Relaxed structures from a DFT study of an adatom of Si on free-standing monolayer h-BN

They can include metastable forms and reference structures, such as a clean host or a free molecule. Learned potentials proposed many of the starting structures, and made any amorphous part.

A slab (B81N81Si, charge +2), relaxed in r2SCAN+rVV10:
163
Lattice="22.4948 0 0 -11.2474 19.4811 0 0 0 16" pbc="T T F"
B -1.25 2.23 7.127
N -1.25 3.617 7.12
N -9.989 18.755 7.109
N 7.49 18.755 7.112
B -11.191 19.449 7.119
B 8.691 19.449 7.122
B 2.532 0.002 7.166
B 5.015 0.004 7.174
B 7.505 0.003 7.174
B 9.998 0.003 7.178
B 12.49 0.003 7.181
B 14.98 0.004 7.182
B 17.464 0.002 7.17
N 2.499 1.444 7.244
N 5.001 1.446 7.187
N 7.5 1.445 7.174
N 9.998 1.445 7.175
N 12.496 1.445 7.182
N 14.995 1.446 7.197
N 17.497 1.444 7.249
B 3.773 2.176 7.216
B 6.261 2.171 7.179
B 8.752 2.169 7.172
B 11.244 2.169 7.177
B 13.735 2.171 7.19
B 16.223 2.176 7.225
N 1.25 3.607 7.25
N 3.752 3.609 7.218
N 6.251 3.61 7.18
N 8.749 3.609 7.169
N 11.247 3.609 7.175
N 13.745 3.61 7.193
N 16.243 3.609 7.23
B 2.521 4.344 7.219
B 5.013 4.337 7.192
B 7.505 4.334 7.171
B 9.998 4.333 7.17
B 12.49 4.334 7.181
B 14.982 4.337 7.206
B 17.475 4.344 7.228
B -2.517 4.356 7.176
B 0.018 4.356 7.174
N -2.502 5.773 7.169
N 0.003 5.773 7.166
N 2.503 5.773 7.191
N 5.002 5.773 7.181
N 7.5 5.773 7.169
N 9.998 5.773 7.169
N 12.496 5.773 7.18
N 14.994 5.773 7.197
N 17.493 5.773 7.202
B -1.25 6.506 7.159
B 1.261 6.506 7.179
B 3.76 6.501 7.182
B 6.256 6.497 7.172
B 8.751 6.495 7.168
B 11.245 6.495 7.173
B 13.74 6.497 7.186
B 16.235 6.501 7.196
B 18.735 6.506 7.187
N -3.751 7.936 7.184
N -1.25 7.935 7.166
N 1.252 7.936 7.175
N 3.752 7.937 7.176
N 6.251 7.937 7.171
N 8.749 7.937 7.17
N 11.247 7.937 7.175
N 13.745 7.937 7.184
N 16.244 7.937 7.191
B -2.502 8.664 7.176
B 0.003 8.664 7.172
B 2.506 8.663 7.177
B 5.004 8.66 7.174
B 7.501 8.657 7.171
B 9.998 8.655 7.175
B 12.494 8.657 7.181
B 14.991 8.659 7.188
B 17.49 8.663 7.189
N -5 10.101 7.19
N -2.5 10.1 7.183
N 0.001 10.1 7.179
N 2.501 10.101 7.18
N 5.001 10.101 7.177
N 7.499 10.1 7.177
N 9.998 10.1 7.182
N 12.496 10.1 7.186
N 14.995 10.1 7.189
B -3.751 10.824 7.188
B -1.25 10.825 7.182
B 1.252 10.824 7.182
B 3.752 10.822 7.18
B 6.25 10.818 7.179
B 8.749 10.815 7.184
B 11.247 10.815 7.188
B 13.745 10.818 7.189
B 16.244 10.822 7.19
N -6.25 12.265 7.19
N -3.75 12.265 7.189
N -1.25 12.265 7.186
N 1.251 12.265 7.185
N 3.751 12.265 7.182
N 6.25 12.264 7.184
N 8.749 12.263 7.196
N 11.247 12.263 7.199
N 13.746 12.264 7.192
B -4.999 12.985 7.188
B -2.499 12.987 7.187
B 0 12.987 7.185
B 2.5 12.985 7.183
B 4.998 12.98 7.183
B 7.498 12.974 7.193
B 9.998 12.971 7.208
B 12.498 12.974 7.197
B 14.997 12.98 7.189
N -7.5 14.429 7.183
N -5.001 14.431 7.182
N -2.5 14.431 7.185
N 0.001 14.431 7.185
N 2.501 14.431 7.181
N 5 14.429 7.18
N 7.5 14.428 7.199
N 9.998 14.427 7.231
N 12.496 14.428 7.202
B -6.245 15.147 7.175
B 3.746 15.147 7.174
B 6.244 15.136 7.183
B 8.746 15.126 7.226
B 11.25 15.126 7.227
B 13.752 15.136 7.185
B -3.747 15.151 7.181
B -1.25 15.152 7.184
B 1.248 15.151 7.181
N -8.749 16.592 7.164
N -6.25 16.596 7.162
N -3.75 16.596 7.177
N -1.25 16.596 7.184
N 1.251 16.596 7.18
N 3.751 16.596 7.165
N 6.25 16.592 7.165
N 8.749 16.596 7.249
N 11.247 16.596 7.25
B -9.983 17.288 7.169
B -7.487 17.31 7.154
B -4.993 17.316 7.169
B -2.497 17.318 7.18
B -0.002 17.318 7.182
B 2.493 17.316 7.173
B 4.988 17.31 7.157
B 7.484 17.288 7.17
N -7.496 18.762 7.159
N -4.998 18.762 7.172
N -2.499 18.761 7.178
N 0 18.761 7.181
N 2.499 18.762 7.179
N 4.997 18.762 7.164
N -0.023 1.429 7.344
N 20.018 1.43 7.344
B 1.299 2.193 7.3
B 18.697 2.193 7.302
N 18.746 3.607 7.253
B 9.998 17.26 7.301
N 9.998 18.787 7.343
Si 21.249 0.713 8.891

A slab (B81N81Si, charge +2), relaxed in r2SCAN+rVV10:
163
Lattice="22.4948 0 0 -11.2474 19.4811 0 0 0 16" pbc="T T F"
B 0.001 0.001 7.004
B 2.551 0.025 7.419
B 5.022 0.009 7.412
B 7.509 0.005 7.395
B 10.001 0.003 7.387
B 12.494 0.003 7.387
B 14.986 0.005 7.394
B 17.474 0.009 7.409
B 19.945 0.025 7.414
N 0 1.402 7.428
N 2.51 1.449 7.435
N 5.006 1.447 7.417
N 7.503 1.445 7.396
N 9.999 1.444 7.387
N 12.496 1.444 7.387
N 14.993 1.445 7.396
N 17.49 1.447 7.414
N 19.986 1.449 7.431
B 1.297 2.196 7.422
B 3.786 2.185 7.426
B 6.269 2.174 7.404
B 8.757 2.169 7.39
B 11.248 2.168 7.386
B 13.739 2.169 7.39
B 16.227 2.174 7.402
B 18.71 2.185 7.422
B 21.199 2.196 7.419
N -1.251 3.601 7.423
N 1.252 3.601 7.424
N 3.756 3.611 7.419
N 6.254 3.61 7.401
N 8.751 3.609 7.389
N 11.248 3.609 7.386
N 13.745 3.609 7.388
N 16.242 3.61 7.4
N 18.74 3.612 7.417
B 0 4.343 7.417
B 2.519 4.344 7.416
B 5.017 4.341 7.405
B 7.51 4.335 7.392
B 10.002 4.332 7.386
B 12.494 4.332 7.386
B 14.986 4.335 7.392
B 17.478 4.341 7.404
B 19.977 4.344 7.414
N -2.501 5.77 7.405
N 0 5.764 7.408
N 2.502 5.77 7.405
N 5.003 5.774 7.397
N 7.502 5.773 7.389
N 9.999 5.773 7.384
N 12.497 5.773 7.385
N 14.994 5.773 7.389
N 17.493 5.774 7.397
B -1.254 6.5 7.401
B 1.255 6.5 7.402
B 3.759 6.5 7.398
B 6.258 6.498 7.391
B 8.753 6.495 7.385
B 11.248 6.493 7.384
B 13.743 6.495 7.385
B 16.238 6.499 7.39
B 18.737 6.5 7.397
N -3.75 7.936 7.39
N -1.25 7.932 7.393
N 1.251 7.932 7.393
N 3.751 7.935 7.391
N 6.251 7.937 7.387
N 8.75 7.936 7.385
N 11.248 7.935 7.384
N 13.746 7.936 7.384
N 16.245 7.937 7.387
B -2.502 8.66 7.389
B 0.001 8.66 7.39
B 2.503 8.66 7.39
B 5.004 8.659 7.387
B 7.502 8.656 7.385
B 9.999 8.653 7.384
B 12.497 8.653 7.384
B 14.994 8.656 7.385
B 17.492 8.659 7.387
N -5 10.1 7.385
N -2.5 10.099 7.386
N 0 10.098 7.386
N 2.501 10.099 7.386
N 5.001 10.1 7.386
N 7.499 10.099 7.386
N 9.998 10.098 7.386
N 12.497 10.098 7.386
N 14.996 10.099 7.386
B -3.75 10.822 7.385
B -1.25 10.823 7.385
B 1.251 10.823 7.385
B 3.751 10.822 7.385
B 6.25 10.818 7.386
B 8.749 10.813 7.387
B 11.248 10.81 7.388
B 13.747 10.813 7.387
B 16.246 10.818 7.386
N -6.25 12.265 7.387
N -3.751 12.266 7.385
N -1.25 12.265 7.383
N 1.251 12.265 7.383
N 3.751 12.266 7.385
N 6.251 12.265 7.387
N 8.749 12.261 7.392
N 11.248 12.26 7.396
N 13.747 12.261 7.392
B -4.998 12.983 7.387
B -2.499 12.986 7.383
B 0 12.987 7.383
B 2.5 12.986 7.384
B 4.999 12.983 7.386
B 7.498 12.976 7.392
B 9.997 12.965 7.399
B 12.499 12.965 7.398
B 14.998 12.976 7.392
N -7.501 14.429 7.399
N -5.002 14.432 7.389
N -2.501 14.432 7.384
N 0 14.431 7.383
N 2.502 14.432 7.384
N 5.003 14.432 7.389
N 7.502 14.429 7.398
N 9.998 14.423 7.41
N 12.498 14.423 7.41
B -6.245 15.144 7.396
B 6.246 15.144 7.395
B 8.745 15.128 7.406
B 11.248 15.11 7.417
B 13.751 15.128 7.407
B -3.747 15.151 7.387
B -1.249 15.152 7.384
B 1.25 15.152 7.383
B 3.748 15.151 7.387
N -8.754 16.597 7.415
N -6.255 16.599 7.402
N -3.752 16.597 7.39
N -1.25 16.596 7.385
N 1.251 16.596 7.385
N 3.753 16.597 7.39
N 6.256 16.599 7.4
N 8.755 16.597 7.413
N 11.248 16.583 7.426
B -7.485 17.309 7.411
B -4.99 17.317 7.397
B -2.495 17.318 7.388
B 0 17.318 7.385
B 2.496 17.318 7.387
B 4.991 17.317 7.396
B 7.486 17.309 7.407
B 9.994 17.26 7.411
B 12.502 17.26 7.414
N -10.033 18.78 7.424
N -7.503 18.764 7.419
N -4.999 18.763 7.402
N -2.499 18.761 7.389
N 0 18.761 7.386
N 2.5 18.761 7.389
N 5 18.763 7.4
N 7.504 18.764 7.414
N 10.033 18.78 7.421
Si 11.245 19.478 8.996

A slab (B81N81Si, charge +2, net moment 2 μB), relaxed in r2SCAN+rVV10:
163
Lattice="22.4948 0 0 -11.2474 19.4811 0 0 0 16" pbc="T T F"
B 2.514 0.001 6.949
B 5.003 0.003 6.95
B 7.497 0.003 6.945
B 9.995 0.002 6.943
B 12.493 0.002 6.946
N 12.492 1.446 6.933
N 14.99 1.446 6.924
N 17.487 1.447 6.928
B 11.242 2.168 6.944
B 13.739 2.169 6.922
B 16.233 2.171 6.911
B 18.721 2.179 6.925
N 13.741 3.611 6.915
N 16.239 3.612 6.896
N 18.738 3.613 6.926
B 12.491 4.332 6.936
B 14.987 4.335 6.905
B 17.484 4.338 6.91
N 12.492 5.775 6.947
N 14.991 5.776 6.913
N 17.49 5.776 6.92
B 13.741 6.498 6.934
B 16.239 6.498 6.918
N 13.742 7.94 6.948
N 16.242 7.94 6.928
B -5.003 8.661 6.94
B 14.991 8.662 6.939
N -5.002 10.103 6.941
N 14.993 10.104 6.946
B 16.243 10.824 6.938
N -6.251 12.267 6.932
N -3.751 12.267 6.943
B -5.001 12.988 6.927
B 14.994 12.987 6.941
N -7.502 14.431 6.927
N -5.002 14.432 6.913
N -2.501 14.432 6.942
B 13.747 15.147 6.948
B -6.25 15.151 6.906
B -3.751 15.153 6.92
N -8.751 16.594 6.914
N -6.252 16.597 6.892
N -3.752 16.597 6.915
N -1.252 16.597 6.947
B -9.991 17.303 6.948
B -7.496 17.316 6.894
B -4.999 17.318 6.908
B -2.501 17.318 6.931
N -9.99 18.755 6.874
N -7.499 18.763 6.915
N -5.001 18.762 6.929
N -2.502 18.761 6.937
N -0.003 18.761 6.947
B 14.989 0.004 6.958
B 17.482 0.008 6.995
N 4.995 1.445 7.006
N 7.495 1.445 6.973
N 9.993 1.445 6.951
N 19.981 1.451 6.965
B 6.249 2.168 7.01
B 8.745 2.167 6.973
N 6.245 3.609 7.05
N 8.744 3.61 6.996
N 11.242 3.61 6.951
B 7.496 4.332 7.034
B 9.994 4.332 6.982
B 19.981 4.338 6.992
N -2.504 5.772 6.994
N 9.993 5.775 7
B -1.255 6.496 7.046
B 8.745 6.496 7.038
B 11.242 6.497 6.982
B 18.738 6.498 6.954
N -3.753 7.938 6.958
N -1.253 7.935 7.032
N 11.243 7.939 6.999
B -2.503 8.659 6.989
B 9.994 8.661 7.037
B 12.493 8.66 6.979
N -2.502 10.102 6.98
N -0.003 10.101 7.042
N 12.493 10.104 6.992
B -3.752 10.824 6.953
B -1.252 10.824 7.003
B 11.243 10.824 7.032
B 13.744 10.824 6.968
N -1.252 12.267 6.987
N 1.248 12.267 7.044
N 11.244 12.268 7.047
N 13.743 12.268 6.969
B -2.501 12.988 6.956
B -0.002 12.989 7.007
B 12.494 12.985 7.007
N -0.002 14.432 6.99
N 2.499 14.433 7.045
N 12.494 14.433 7.004
B -1.251 15.154 6.958
B 1.248 15.153 7.007
N 1.248 16.597 6.985
N 3.749 16.599 7.037
B -0.003 17.319 6.958
B 2.497 17.319 6.994
N 2.496 18.762 6.964
N 4.996 18.764 6.999
B -11.204 19.456 7.04
B 19.958 0.022 7.097
N 2.492 1.44 7.09
B 3.755 2.169 7.074
B 21.207 2.186 7.096
N -1.257 3.605 7.079
N 3.746 3.606 7.124
B -0.004 4.335 7.14
B 5 4.332 7.096
N -0.005 5.767 7.111
N 2.495 5.77 7.143
N 4.996 5.773 7.111
N 7.495 5.774 7.058
B 1.247 6.495 7.123
B 3.748 6.496 7.126
B 6.247 6.496 7.09
N 1.246 7.935 7.1
N 3.746 7.937 7.119
N 6.245 7.938 7.1
N 8.744 7.939 7.057
B -0.003 8.659 7.06
B 2.497 8.659 7.106
B 4.996 8.659 7.112
B 7.495 8.66 7.086
N 2.497 10.102 7.091
N 4.996 10.103 7.112
N 7.495 10.103 7.1
N 9.994 10.104 7.056
B 1.247 10.823 7.06
B 3.746 10.825 7.1
B 6.246 10.825 7.112
B 8.745 10.823 7.089
N 3.747 12.268 7.092
N 6.247 12.269 7.12
N 8.746 12.268 7.11
B 2.498 12.99 7.062
B 4.997 12.989 7.107
B 7.496 12.988 7.127
B 9.996 12.985 7.095
N 4.999 14.435 7.103
N 7.498 14.435 7.144
N 9.997 14.434 7.123
B 11.247 15.144 7.073
B 3.747 15.155 7.064
B 6.247 15.154 7.125
N 6.25 16.602 7.114
N 11.247 16.603 7.089
B 4.994 17.32 7.051
B 7.491 17.318 7.142
N 7.497 18.767 7.082
B 1.274 2.176 7.206
N 1.244 3.601 7.198
B 2.503 4.333 7.157
B 8.747 15.147 7.157
N 8.751 16.603 7.198
B 10 17.29 7.205
N -0.02 1.423 7.29
N 10.006 18.787 7.29
Si 21.82 0.386 9.126

A slab (B81N81Si, net moment 2 μB), relaxed in r2SCAN+rVV10:
163
Lattice="22.4948 0 0 -11.2474 19.4811 0 0 0 16" pbc="T T F"
B 9.998 0 6.748
N 9.998 1.443 6.747
B 8.748 2.164 6.749
B 11.248 2.164 6.749
N 8.748 3.607 6.746
N 11.248 3.607 6.747
B 7.499 4.329 6.75
B 9.998 4.329 6.745
N 7.499 5.772 6.746
N 9.998 5.772 6.743
N 12.497 5.772 6.747
B 6.249 6.493 6.749
B 8.748 6.493 6.745
B 11.248 6.493 6.745
B 13.747 6.493 6.749
N 6.249 7.936 6.747
N 8.748 7.936 6.747
N 11.248 7.936 6.747
N 13.747 7.936 6.747
B -4.999 8.658 6.75
B 2.5 8.658 6.75
B 4.999 8.658 6.749
B 7.499 8.658 6.75
B 12.497 8.658 6.75
B 14.997 8.658 6.749
N -4.999 10.101 6.745
N -2.499 10.101 6.744
N 0 10.101 6.744
N 2.5 10.101 6.745
N 14.997 10.101 6.75
B -6.248 10.822 6.749
B -3.749 10.823 6.743
B -1.249 10.823 6.742
B 1.25 10.823 6.744
B 3.749 10.822 6.749
N -3.749 12.266 6.742
N -1.249 12.266 6.739
N 1.25 12.266 6.743
B -4.999 12.987 6.749
B -2.499 12.987 6.741
B 0 12.987 6.741
N -2.499 14.43 6.741
N 0 14.43 6.742
B -3.749 15.152 6.748
B -1.249 15.152 6.742
B 1.25 15.152 6.749
N -1.249 16.595 6.744
B -2.499 17.316 6.747
B 0 17.316 6.748
N -2.499 18.759 6.748
N 0 18.759 6.749
B 2.504 0.001 6.831
B 5.001 0 6.78
B 7.499 0 6.755
B 12.497 0 6.756
B 14.995 0 6.781
B 17.492 0.001 6.831
N 2.501 1.443 6.824
N 5 1.443 6.779
N 7.499 1.443 6.754
N 12.497 1.443 6.755
N 14.996 1.443 6.78
N 17.495 1.443 6.825
B 1.254 2.168 6.833
B 3.751 2.165 6.795
B 6.25 2.165 6.763
B 13.746 2.165 6.764
B 16.245 2.165 6.796
B 18.743 2.168 6.834
N -1.249 3.607 6.822
N 1.251 3.608 6.803
N 3.75 3.608 6.78
N 6.249 3.607 6.758
N 13.747 3.607 6.759
N 16.246 3.608 6.781
N 18.745 3.608 6.803
B -2.5 4.33 6.803
B 0.001 4.33 6.803
B 2.501 4.33 6.784
B 5 4.329 6.764
B 12.497 4.329 6.75
B 14.996 4.329 6.765
B 17.495 4.33 6.784
N -2.499 5.772 6.78
N 0 5.772 6.78
N 2.5 5.772 6.768
N 4.999 5.772 6.755
N 14.997 5.772 6.756
N 17.496 5.772 6.769
B -3.749 6.494 6.768
B -1.249 6.494 6.773
B 1.25 6.494 6.768
B 3.75 6.494 6.758
B 16.246 6.494 6.758
N -3.749 7.936 6.755
N -1.249 7.936 6.758
N 1.25 7.936 6.755
N 3.75 7.937 6.75
N 16.247 7.937 6.75
B -2.499 8.658 6.752
B 0 8.658 6.752
B 9.998 8.658 6.751
N 4.999 10.101 6.75
N 7.499 10.101 6.757
N 9.998 10.101 6.761
N 12.497 10.101 6.757
B 6.249 10.822 6.758
B 8.748 10.822 6.767
B 11.248 10.822 6.767
B 13.747 10.822 6.758
N -6.248 12.266 6.753
N 3.75 12.266 6.753
N 6.249 12.265 6.768
N 8.748 12.265 6.783
N 11.248 12.265 6.783
N 13.747 12.265 6.768
B -7.498 12.987 6.766
B 2.5 12.987 6.75
B 4.999 12.987 6.766
B 7.498 12.985 6.784
B 9.998 12.985 6.797
B 12.498 12.986 6.784
N -7.498 14.43 6.776
N -4.999 14.43 6.753
N 2.5 14.43 6.755
N 4.999 14.43 6.777
N 7.498 14.429 6.802
N 9.998 14.429 6.824
N 12.498 14.429 6.801
B 8.747 15.147 6.831
B 11.249 15.147 6.83
B -8.747 15.151 6.799
B -6.248 15.152 6.769
B 3.749 15.152 6.77
B 6.249 15.151 6.8
N -8.748 16.595 6.817
N -6.248 16.595 6.775
N -3.749 16.595 6.751
N 1.25 16.595 6.752
N 3.75 16.595 6.776
N 6.249 16.595 6.817
B -7.497 17.316 6.798
B -4.998 17.316 6.763
B 2.499 17.316 6.764
B 4.998 17.316 6.799
N -7.497 18.759 6.799
N -4.998 18.759 6.764
N 2.499 18.759 6.766
N 4.998 18.759 6.8
N 0.002 1.446 6.875
N 19.994 1.446 6.876
B -1.249 2.168 6.866
N 8.746 16.591 6.869
N 11.25 16.591 6.869
B -9.994 17.314 6.861
B 7.495 17.314 6.861
N -9.993 18.759 6.873
N 7.494 18.759 6.873
B 0.025 0.014 6.973
B 19.971 0.014 6.973
B 9.998 17.288 6.969
N 9.998 18.759 7.095
Si 9.997 18.756 9.261

A slab (B81N81Si, charge +1, net moment 1 μB), relaxed in r2SCAN+rVV10:
163
Lattice="22.4948 0 0 -11.2474 19.4811 0 0 0 16" pbc="T T F"
B 5.008 0.002 6.94
B 7.502 0.002 6.916
B 9.999 0.001 6.908
B 12.495 0.002 6.923
N 7.497 1.444 6.949
N 9.997 1.444 6.914
N 12.496 1.444 6.904
N 14.994 1.444 6.917
N 17.492 1.445 6.945
B 8.749 2.167 6.943
B 11.245 2.167 6.909
B 13.741 2.168 6.899
B 16.235 2.17 6.913
B 18.724 2.178 6.947
N 11.245 3.609 6.915
N 13.744 3.609 6.886
N 16.243 3.61 6.889
N 18.742 3.611 6.943
B 12.493 4.332 6.902
B 14.99 4.333 6.883
B 17.486 4.337 6.911
N 12.495 5.774 6.913
N 14.994 5.774 6.884
N 17.494 5.774 6.914
B 13.743 6.496 6.901
B 16.241 6.498 6.896
N 13.745 7.938 6.913
N 16.245 7.938 6.9
B -5.001 8.659 6.918
B 14.994 8.659 6.906
N -4.999 10.101 6.912
N 14.995 10.102 6.911
B -6.249 10.822 6.904
B -3.749 10.822 6.93
B 13.746 10.821 6.941
N -6.249 12.266 6.897
N -3.748 12.265 6.913
N 13.745 12.267 6.948
B -7.498 12.983 6.914
B -4.998 12.986 6.893
B -2.498 12.986 6.932
N -7.499 14.43 6.904
N -4.999 14.431 6.878
N -2.498 14.43 6.912
B -8.745 15.144 6.941
B -6.246 15.149 6.878
B -3.747 15.151 6.885
B -1.248 15.151 6.934
N -8.749 16.593 6.913
N -6.25 16.596 6.868
N -3.749 16.596 6.879
N -1.248 16.595 6.917
B -7.492 17.313 6.884
B -4.995 17.317 6.879
B -2.497 17.317 6.896
B 0.001 17.317 6.935
N -9.988 18.754 6.885
N -7.497 18.762 6.912
N -4.999 18.761 6.905
N -2.499 18.761 6.9
N 0.001 18.76 6.917
B 2.519 0 6.959
B 14.991 0.003 6.96
B 17.483 0.006 7.02
N 4.997 1.444 7.006
N 19.985 1.449 6.992
B 6.254 2.167 7.001
N 8.747 3.609 6.972
B 7.501 4.331 7.026
B 9.997 4.331 6.953
B 19.984 4.337 7.017
N -2.501 5.77 7.013
N 9.996 5.773 6.978
B 8.749 6.495 7.031
B 11.245 6.495 6.954
B 18.741 6.497 6.956
N -3.749 7.936 6.951
N 11.246 7.938 6.977
B -2.5 8.658 6.99
B 9.998 8.658 7.031
B 12.495 8.658 6.952
N -2.499 10.099 6.972
N 12.496 10.102 6.971
B -1.249 10.822 7.003
B 11.247 10.82 7.026
N -1.248 12.264 6.978
B 0.001 12.987 7.006
B 12.498 12.982 7.001
N 0.002 14.43 6.981
N 12.496 14.432 7.007
B 1.251 15.152 7.007
N 1.252 16.596 6.977
B -9.988 17.301 6.96
B 2.499 17.318 6.996
N 2.5 18.761 6.956
N 5 18.762 7.018
B 19.959 0.021 7.129
N 2.495 1.438 7.111
B 3.761 2.168 7.09
B 21.21 2.185 7.128
N -1.254 3.603 7.113
N 3.749 3.604 7.149
N 6.248 3.607 7.05
B 5.005 4.331 7.113
N -0.002 5.765 7.149
N 4.999 5.77 7.137
N 7.498 5.772 7.059
B -1.252 6.495 7.072
B 6.252 6.494 7.108
N -1.25 7.932 7.05
N 1.249 7.932 7.137
N 6.249 7.936 7.126
N 8.748 7.937 7.059
B 0 8.658 7.085
B 2.501 8.658 7.144
B 5.001 8.658 7.148
B 7.5 8.658 7.105
N 0.001 10.098 7.058
N 2.5 10.1 7.127
N 7.499 10.101 7.127
N 9.998 10.102 7.059
B 1.251 10.822 7.084
B 3.75 10.822 7.138
B 6.25 10.821 7.149
B 8.749 10.82 7.109
N 1.251 12.265 7.06
N 3.751 12.267 7.129
N 8.75 12.267 7.139
N 11.248 12.267 7.05
B 2.5 12.987 7.086
B 5 12.987 7.148
B 10 12.981 7.115
N 2.502 14.432 7.063
N 5.003 14.433 7.143
B 11.251 15.141 7.092
B 3.75 15.152 7.09
N 3.753 16.598 7.057
N 11.25 16.602 7.114
B 4.996 17.318 7.078
N 7.5 18.766 7.116
B -11.199 19.455 7.061
B 1.278 2.174 7.238
N 1.248 3.598 7.237
B -0.001 4.334 7.178
B 2.508 4.332 7.193
N 2.499 5.767 7.184
B 1.251 6.495 7.163
B 3.753 6.495 7.163
N 3.749 7.934 7.159
N 5 10.101 7.152
N 6.251 12.267 7.162
B 7.5 12.984 7.166
N 7.502 14.434 7.188
N 10.001 14.433 7.152
B 8.75 15.143 7.196
B 6.249 15.15 7.168
N 6.254 16.601 7.154
N 8.755 16.602 7.241
B 7.494 17.315 7.183
B 10.004 17.286 7.241
N -0.016 1.419 7.321
N 10.011 18.787 7.328
Si 21.816 0.367 9.132

A slab (B81N81Si, charge +1, net moment 1 μB), relaxed in r2SCAN+rVV10:
163
Lattice="22.4948 0 0 -11.2474 19.4811 0 0 0 16" pbc="T T F"
N -0.006 1.456 6.88
N -1.258 3.609 6.926
N 1.246 3.609 6.935
B -0.006 4.337 6.912
N -2.507 5.772 6.943
N -0.006 5.771 6.913
B -1.258 6.498 6.927
B 1.245 6.498 6.931
N -1.256 7.937 6.936
N 1.244 7.937 6.939
B -0.006 8.661 6.944
N 9.991 10.098 6.938
N 12.491 10.098 6.939
B 8.741 10.816 6.945
B 11.241 10.814 6.932
B 13.741 10.816 6.949
N 8.741 12.262 6.949
N 11.241 12.261 6.927
B 9.99 12.974 6.939
B 12.492 12.974 6.944
B -0.006 0.056 7.049
B 1.253 2.182 6.966
B 21.23 2.182 6.957
N 3.742 3.607 7.03
N 11.241 3.607 7.048
N 13.741 3.607 7.045
N 16.24 3.607 7.043
N 18.74 3.606 7.01
B 2.499 4.337 6.974
B 4.997 4.332 7.03
B 7.495 4.33 7.044
B 9.992 4.329 7.036
B 12.49 4.329 7.029
B 14.987 4.33 7.026
B 17.485 4.332 7.009
B 19.983 4.336 6.96
N 2.494 5.772 6.954
N 4.993 5.771 6.994
N 7.492 5.771 7.007
N 9.991 5.77 7.003
N 12.491 5.77 6.998
N 14.99 5.771 6.993
N 17.489 5.771 6.978
B 3.746 6.497 6.968
B 6.244 6.494 6.99
B 8.743 6.492 6.991
B 11.241 6.491 6.986
B 13.739 6.492 6.983
B 16.237 6.494 6.977
B 18.736 6.496 6.957
N -3.756 7.937 6.953
N 3.743 7.937 6.959
N 6.242 7.935 6.969
N 8.742 7.934 6.965
N 11.241 7.934 6.96
N 13.74 7.934 6.962
N 16.24 7.935 6.963
B -2.507 8.66 6.951
B 2.494 8.66 6.954
B 4.994 8.658 6.964
B 7.493 8.655 6.962
B 9.991 8.653 6.953
B 12.49 8.653 6.952
B 14.989 8.655 6.959
B 17.488 8.658 6.961
N -5.006 10.101 6.97
N -2.507 10.102 6.97
N -0.007 10.102 6.965
N 2.494 10.102 6.967
N 4.993 10.101 6.966
N 7.492 10.099 6.954
N 14.99 10.099 6.958
B -3.756 10.823 6.983
B -1.257 10.824 6.981
B 1.243 10.824 6.978
B 3.743 10.823 6.977
B 6.242 10.82 6.966
B 16.239 10.82 6.973
N -6.257 12.266 6.995
N -3.757 12.267 7.012
N -1.257 12.267 7.011
N 1.244 12.268 7.006
N 3.744 12.267 7.001
N 6.244 12.266 6.982
N 13.741 12.262 6.957
B -5.006 12.986 7.025
B -2.506 12.988 7.03
B -0.007 12.989 7.025
B 2.493 12.988 7.02
B 4.993 12.986 7.009
B 7.491 12.981 6.979
B 14.99 12.981 6.992
N -7.508 14.43 7.034
N 4.996 14.432 7.048
N 7.495 14.43 7.016
N 9.991 14.425 6.952
N 12.491 14.425 6.959
B 8.741 15.137 7.014
B 11.241 15.125 6.951
B 13.741 15.137 7.028
N 11.241 16.583 6.983
B 7.494 0.003 7.142
B 9.992 0.001 7.111
B 12.49 0.001 7.102
B 14.987 0.003 7.118
N 2.486 1.442 7.115
N 4.989 1.444 7.149
N 7.49 1.444 7.123
N 9.991 1.443 7.096
N 12.491 1.443 7.087
N 14.992 1.444 7.099
N 17.493 1.444 7.122
N 19.996 1.442 7.097
B 3.751 2.173 7.099
B 6.247 2.169 7.113
B 8.744 2.166 7.093
B 11.241 2.166 7.077
B 13.738 2.166 7.076
B 16.235 2.169 7.088
B 18.731 2.173 7.077
N 6.242 3.607 7.066
N 8.741 3.607 7.06
N -5.009 14.432 7.068
N -2.508 14.432 7.066
N -0.007 14.432 7.057
N 2.495 14.432 7.053
B -6.255 15.149 7.084
B 6.242 15.149 7.063
B -3.756 15.152 7.089
B -1.256 15.153 7.076
B 1.243 15.153 7.068
B 3.743 15.152 7.07
N -8.761 16.594 7.111
N -6.262 16.597 7.147
N -3.76 16.597 7.126
N -1.258 16.597 7.101
N 1.244 16.597 7.092
N 3.747 16.597 7.104
N 6.249 16.597 7.123
N 8.747 16.594 7.096
B -2.506 17.318 7.121
B -0.007 17.318 7.101
B 2.492 17.318 7.104
B 4.991 17.318 7.127
B 9.991 17.275 7.113
B 12.49 17.275 7.12
N -2.508 18.761 7.129
N -0.007 18.761 7.107
N 2.495 18.761 7.111
N 4.997 18.761 7.141
B 2.516 0.02 7.234
B 4.999 0.006 7.185
B 17.482 0.006 7.158
B 19.966 0.02 7.217
B -7.501 17.313 7.175
B -5.004 17.318 7.153
B 7.488 17.313 7.153
N -7.514 18.762 7.23
N -5.01 18.761 7.169
N 7.501 18.762 7.208
N -10.034 18.757 7.315
N 10.02 18.757 7.307
Si 11.233 18.708 9.12
